Relaxed surfaces of ScC3MoNb2H (R3m)

Miller indices refer to the conventional cell with roughly a = 3.1 Å, c = 30.1 Å. A slab's termination, or an adsorbate's site, needn't be the most stable one. Unless it was free, the lattice is the bulk crystal's, which may come from another functional.

A (0001) slab (6 C, 2 H, 2 Mo, 4 Nb and 2 Sc atoms), relaxed in r2SCAN with the first 8 atoms held:
16
Lattice="3.1609 0 0 -1.5804 2.7374 0 0 0 34.0426" pbc="T T F"
C 1.58 0.912 12.747
Nb 0 1.825 14.051
C 0 0 15.364
Mo 1.58 0.912 16.388
H 0 1.825 17.654
Sc 0 0 19.041
C 1.58 0.912 20.346
Nb 0 1.825 21.589
H 0 0 7.8
Sc 1.58 0.912 8.84
C 0 1.825 10.128
Nb 0 0 11.397
C 0 0 22.951
Nb 1.58 0.912 24.23
C 0 1.825 25.589
Mo 0 0 26.598
